Relaxed structures from a DFT study of PtAl2 (Fm-3m); fluorite-type structure, in tension along [110]

They can include metastable forms, forms that only their symmetry keeps from distorting, and reference structures, such as a clean host or a free molecule. Many lattices were held, and may come from another functional.

The crystal (PtAl2), relaxed in r2SCAN with its tensile strain held at 1% and its other strains free:
{"group": "Immm", "cell": {"a": 4.163, "b": 4.213, "c": 5.87}, "sites": [["Al", "4j", 0, 0.5, 0.2483], ["Pt", "2a", 0, 0, 0]]}

The crystal (PtAl2), relaxed in r2SCAN with its tensile strain held at 2.5% and its other strains free:
{"group": "Immm", "cell": {"a": 4.149, "b": 4.275, "c": 5.834}, "sites": [["Al", "4j", 0, 0.5, 0.246], ["Pt", "2a", 0, 0, 0]]}

The crystal (PtAl2), relaxed in r2SCAN with its tensile strain held at 5% and its other strains free:
{"group": "Immm", "cell": {"a": 4.125, "b": 4.38, "c": 5.79}, "sites": [["Al", "4j", 0, 0.5, 0.2427], ["Pt", "2a", 0, 0, 0]]}

The crystal (PtAl2), relaxed in r2SCAN with its tensile strain held at 7.5% and its other strains free:
{"group": "Immm", "cell": {"a": 4.1, "b": 4.484, "c": 5.762}, "sites": [["Al", "4j", 0, 0.5, 0.2401], ["Pt", "2a", 0, 0, 0]]}

The crystal (PtAl2), relaxed in r2SCAN with its tensile strain held at 10% and its other strains free:
{"group": "Immm", "cell": {"a": 4.078, "b": 4.588, "c": 5.735}, "sites": [["Al", "4j", 0, 0.5, 0.2382], ["Pt", "2a", 0, 0, 0]]}

The crystal (PtAl2), relaxed in r2SCAN with its tensile strain held at 12.5% and its other strains free:
{"group": "Immm", "cell": {"a": 4.065, "b": 4.693, "c": 5.708}, "sites": [["Al", "4j", 0, 0.5, 0.2373], ["Pt", "2a", 0, 0, 0]]}

The crystal (PtAl2), relaxed in r2SCAN with its tensile strain held at 15% and its other strains free:
{"group": "Immm", "cell": {"a": 4.052, "b": 4.797, "c": 5.69}, "sites": [["Al", "4j", 0, 0.5, 0.2366], ["Pt", "2a", 0, 0, 0]]}

The crystal (PtAl2), relaxed in r2SCAN with its tensile strain held at 17.5% and its other strains free:
{"group": "Immm", "cell": {"a": 4.035, "b": 4.901, "c": 5.681}, "sites": [["Al", "4j", 0, 0.5, 0.2362], ["Pt", "2a", 0, 0, 0]]}

The crystal (PtAl2), relaxed in r2SCAN with its tensile strain held at 20% and its other strains free:
{"group": "Immm", "cell": {"a": 4.011, "b": 5.005, "c": 5.685}, "sites": [["Al", "4j", 0, 0.5, 0.2358], ["Pt", "2a", 0, 0, 0]]}

The crystal (PtAl2), relaxed in r2SCAN with its tensile strain held at 22.5% and its other strains free:
{"group": "Immm", "cell": {"a": 3.966, "b": 5.11, "c": 5.714}, "sites": [["Al", "4j", 0, 0.5, 0.2342], ["Pt", "2a", 0, 0, 0]]}

The crystal (PtAl2), relaxed in r2SCAN with its tensile strain held at 25% and its other strains free:
{"group": "Immm", "cell": {"a": 2.927, "b": 5.214, "c": 6.723}, "sites": [["Al", "4j", 0, 0.5, 0.194], ["Pt", "2a", 0, 0, 0]]}

The crystal (PtAl2), relaxed in r2SCAN with its tensile strain held at 23.75% and its other strains free:
{"group": "Immm", "cell": {"a": 3.926, "b": 5.162, "c": 5.744}, "sites": [["Al", "4j", 0, 0.5, 0.2326], ["Pt", "2a", 0, 0, 0]]}

The crystal (PtAl2), relaxed in r2SCAN with its tensile strain held at 22.5% and its other strains free:
{"group": "Immm", "cell": {"a": 3.028, "b": 5.11, "c": 6.678}, "sites": [["Al", "4j", 0, 0.5, 0.1973], ["Pt", "2a", 0, 0, 0]]}

The crystal (PtAl2), relaxed in r2SCAN with its tensile strain held at 21.25% and its other strains free:
{"group": "Immm", "cell": {"a": 3.986, "b": 5.058, "c": 5.701}, "sites": [["Al", "4j", 0, 0.5, 0.2348], ["Pt", "2a", 0, 0, 0]]}

The crystal (PtAl2), relaxed in r2SCAN with its tensile strain held at 21.88% and its other strains free:
{"group": "Immm", "cell": {"a": 3.968, "b": 5.084, "c": 5.71}, "sites": [["Al", "4j", 0, 0.5, 0.2341], ["Pt", "2a", 0, 0, 0]]}

The crystal (PtAl2), relaxed in r2SCAN with its tensile strain held at 21.88% and its other strains free:
{"group": "Immm", "cell": {"a": 3.896, "b": 5.084, "c": 5.798}, "sites": [["Al", "4j", 0, 0.5, 0.2307], ["Pt", "2a", 0, 0, 0]]}

The crystal (PtAl2), relaxed in r2SCAN with its tensile strain held at 21.25% and its other strains free:
{"group": "Immm", "cell": {"a": 3.925, "b": 5.058, "c": 5.77}, "sites": [["Al", "4j", 0, 0.5, 0.2319], ["Pt", "2a", 0, 0, 0]]}

The crystal (PtAl2), relaxed in PBEsol with its tensile strain held at 1% and its other strains free:
{"group": "Immm", "cell": {"a": 4.161, "b": 4.211, "c": 5.868}, "sites": [["Al", "4j", 0, 0.5, 0.2483], ["Pt", "2a", 0, 0, 0]]}

The crystal (PtAl2), relaxed in PBEsol with its tensile strain held at 2.5% and its other strains free:
{"group": "Immm", "cell": {"a": 4.146, "b": 4.273, "c": 5.832}, "sites": [["Al", "4j", 0, 0.5, 0.2459], ["Pt", "2a", 0, 0, 0]]}

The crystal (PtAl2), relaxed in PBEsol with its tensile strain held at 5% and its other strains free:
{"group": "Immm", "cell": {"a": 4.119, "b": 4.378, "c": 5.789}, "sites": [["Al", "4j", 0, 0.5, 0.2424], ["Pt", "2a", 0, 0, 0]]}

The crystal (PtAl2), relaxed in PBEsol with its tensile strain held at 7.5% and its other strains free:
{"group": "Immm", "cell": {"a": 4.09, "b": 4.482, "c": 5.764}, "sites": [["Al", "4j", 0, 0.5, 0.2396], ["Pt", "2a", 0, 0, 0]]}

The crystal (PtAl2), relaxed in PBEsol with its tensile strain held at 10% and its other strains free:
{"group": "Immm", "cell": {"a": 4.068, "b": 4.586, "c": 5.74}, "sites": [["Al", "4j", 0, 0.5, 0.2376], ["Pt", "2a", 0, 0, 0]]}

The crystal (PtAl2), relaxed in PBEsol with its tensile strain held at 12.5% and its other strains free:
{"group": "Immm", "cell": {"a": 4.046, "b": 4.69, "c": 5.725}, "sites": [["Al", "4j", 0, 0.5, 0.2362], ["Pt", "2a", 0, 0, 0]]}

The crystal (PtAl2), relaxed in PBEsol with its tensile strain held at 15% and its other strains free:
{"group": "Immm", "cell": {"a": 4.024, "b": 4.795, "c": 5.714}, "sites": [["Al", "4j", 0, 0.5, 0.2351], ["Pt", "2a", 0, 0, 0]]}

The crystal (PtAl2), relaxed in PBEsol with its tensile strain held at 17.5% and its other strains free:
{"group": "Immm", "cell": {"a": 4.0, "b": 4.899, "c": 5.714}, "sites": [["Al", "4j", 0, 0.5, 0.2345], ["Pt", "2a", 0, 0, 0]]}

The crystal (PtAl2), relaxed in PBEsol with its tensile strain held at 20% and its other strains free:
{"group": "Immm", "cell": {"a": 2.967, "b": 5.003, "c": 6.738}, "sites": [["Al", "4j", 0, 0.5, 0.1946], ["Pt", "2a", 0, 0, 0]]}

The crystal (PtAl2), relaxed in PBEsol with its tensile strain held at 18.75% and its other strains free:
{"group": "Immm", "cell": {"a": 3.979, "b": 4.951, "c": 5.726}, "sites": [["Al", "4j", 0, 0.5, 0.2335], ["Pt", "2a", 0, 0, 0]]}

The crystal (PtAl2), relaxed in PBEsol with its tensile strain held at 19.38% and its other strains free:
{"group": "Immm", "cell": {"a": 3.96, "b": 4.977, "c": 5.741}, "sites": [["Al", "4j", 0, 0.5, 0.2327], ["Pt", "2a", 0, 0, 0]]}

The crystal (PtAl2), relaxed in PBEsol with its tensile strain held at 19.69% and its other strains free:
{"group": "Immm", "cell": {"a": 3.943, "b": 4.99, "c": 5.757}, "sites": [["Al", "4j", 0, 0.5, 0.232], ["Pt", "2a", 0, 0, 0]]}

The crystal (PtAl2), relaxed in PBEsol with its tensile strain held at 19.06% and its other strains free:
{"group": "Immm", "cell": {"a": 3.967, "b": 4.964, "c": 5.736}, "sites": [["Al", "4j", 0, 0.5, 0.233], ["Pt", "2a", 0, 0, 0]]}

The crystal (PtAl2), relaxed in PBEsol with its tensile strain held at 18.75% and its other strains free:
{"group": "Immm", "cell": {"a": 3.908, "b": 4.951, "c": 5.806}, "sites": [["Al", "4j", 0, 0.5, 0.2303], ["Pt", "2a", 0, 0, 0]]}

The crystal (PtAl2), relaxed in RPBE with its tensile strain held at 1% and its other strains free:
{"group": "Immm", "cell": {"a": 4.22, "b": 4.269, "c": 5.946}, "sites": [["Al", "4j", 0, 0.5, 0.2484], ["Pt", "2a", 0, 0, 0]]}

The crystal (PtAl2), relaxed in RPBE with its tensile strain held at 2.5% and its other strains free:
{"group": "Immm", "cell": {"a": 4.207, "b": 4.332, "c": 5.908}, "sites": [["Al", "4j", 0, 0.5, 0.246], ["Pt", "2a", 0, 0, 0]]}

The crystal (PtAl2), relaxed in RPBE with its tensile strain held at 5% and its other strains free:
{"group": "Immm", "cell": {"a": 4.183, "b": 4.438, "c": 5.862}, "sites": [["Al", "4j", 0, 0.5, 0.2426], ["Pt", "2a", 0, 0, 0]]}

The crystal (PtAl2), relaxed in RPBE with its tensile strain held at 7.5% and its other strains free:
{"group": "Immm", "cell": {"a": 4.16, "b": 4.543, "c": 5.83}, "sites": [["Al", "4j", 0, 0.5, 0.2403], ["Pt", "2a", 0, 0, 0]]}

The crystal (PtAl2), relaxed in RPBE with its tensile strain held at 10% and its other strains free:
{"group": "Immm", "cell": {"a": 4.142, "b": 4.649, "c": 5.8}, "sites": [["Al", "4j", 0, 0.5, 0.2388], ["Pt", "2a", 0, 0, 0]]}

The crystal (PtAl2), relaxed in RPBE with its tensile strain held at 12.5% and its other strains free:
{"group": "Immm", "cell": {"a": 4.124, "b": 4.755, "c": 5.781}, "sites": [["Al", "4j", 0, 0.5, 0.2372], ["Pt", "2a", 0, 0, 0]]}

The crystal (PtAl2), relaxed in RPBE with its tensile strain held at 15% and its other strains free:
{"group": "Immm", "cell": {"a": 4.111, "b": 4.86, "c": 5.761}, "sites": [["Al", "4j", 0, 0.5, 0.2365], ["Pt", "2a", 0, 0, 0]]}

The crystal (PtAl2), relaxed in RPBE with its tensile strain held at 17.5% and its other strains free:
{"group": "Immm", "cell": {"a": 4.096, "b": 4.966, "c": 5.74}, "sites": [["Al", "4j", 0, 0.5, 0.2358], ["Pt", "2a", 0, 0, 0]]}

The crystal (PtAl2), relaxed in RPBE with its tensile strain held at 20% and its other strains free:
{"group": "Immm", "cell": {"a": 4.078, "b": 5.072, "c": 5.737}, "sites": [["Al", "4j", 0, 0.5, 0.2358], ["Pt", "2a", 0, 0, 0]]}

The crystal (PtAl2), relaxed in RPBE with its tensile strain held at 22.5% and its other strains free:
{"group": "Immm", "cell": {"a": 4.02, "b": 5.177, "c": 5.785}, "sites": [["Al", "4j", 0, 0.5, 0.2338], ["Pt", "2a", 0, 0, 0]]}

The crystal (PtAl2), relaxed in RPBE with its tensile strain held at 22.5% and its other strains free:
{"group": "Immm", "cell": {"a": 2.985, "b": 5.177, "c": 6.814}, "sites": [["Al", "4j", 0, 0.5, 0.1937], ["Pt", "2a", 0, 0, 0]]}

The crystal (PtAl2), relaxed in RPBE with its tensile strain held at 21.88% and its other strains free:
{"group": "Immm", "cell": {"a": 4.034, "b": 5.151, "c": 5.768}, "sites": [["Al", "4j", 0, 0.5, 0.2344], ["Pt", "2a", 0, 0, 0]]}

The crystal (PtAl2), relaxed in RPBE with its tensile strain held at 21.88% and its other strains free:
{"group": "Immm", "cell": {"a": 3.971, "b": 5.151, "c": 5.847}, "sites": [["Al", "4j", 0, 0.5, 0.2312], ["Pt", "2a", 0, 0, 0]]}

The crystal (PtAl2), relaxed in RPBE with its tensile strain held at 21.25% and its other strains free:
{"group": "Immm", "cell": {"a": 4.032, "b": 5.124, "c": 5.781}, "sites": [["Al", "4j", 0, 0.5, 0.2338], ["Pt", "2a", 0, 0, 0]]}
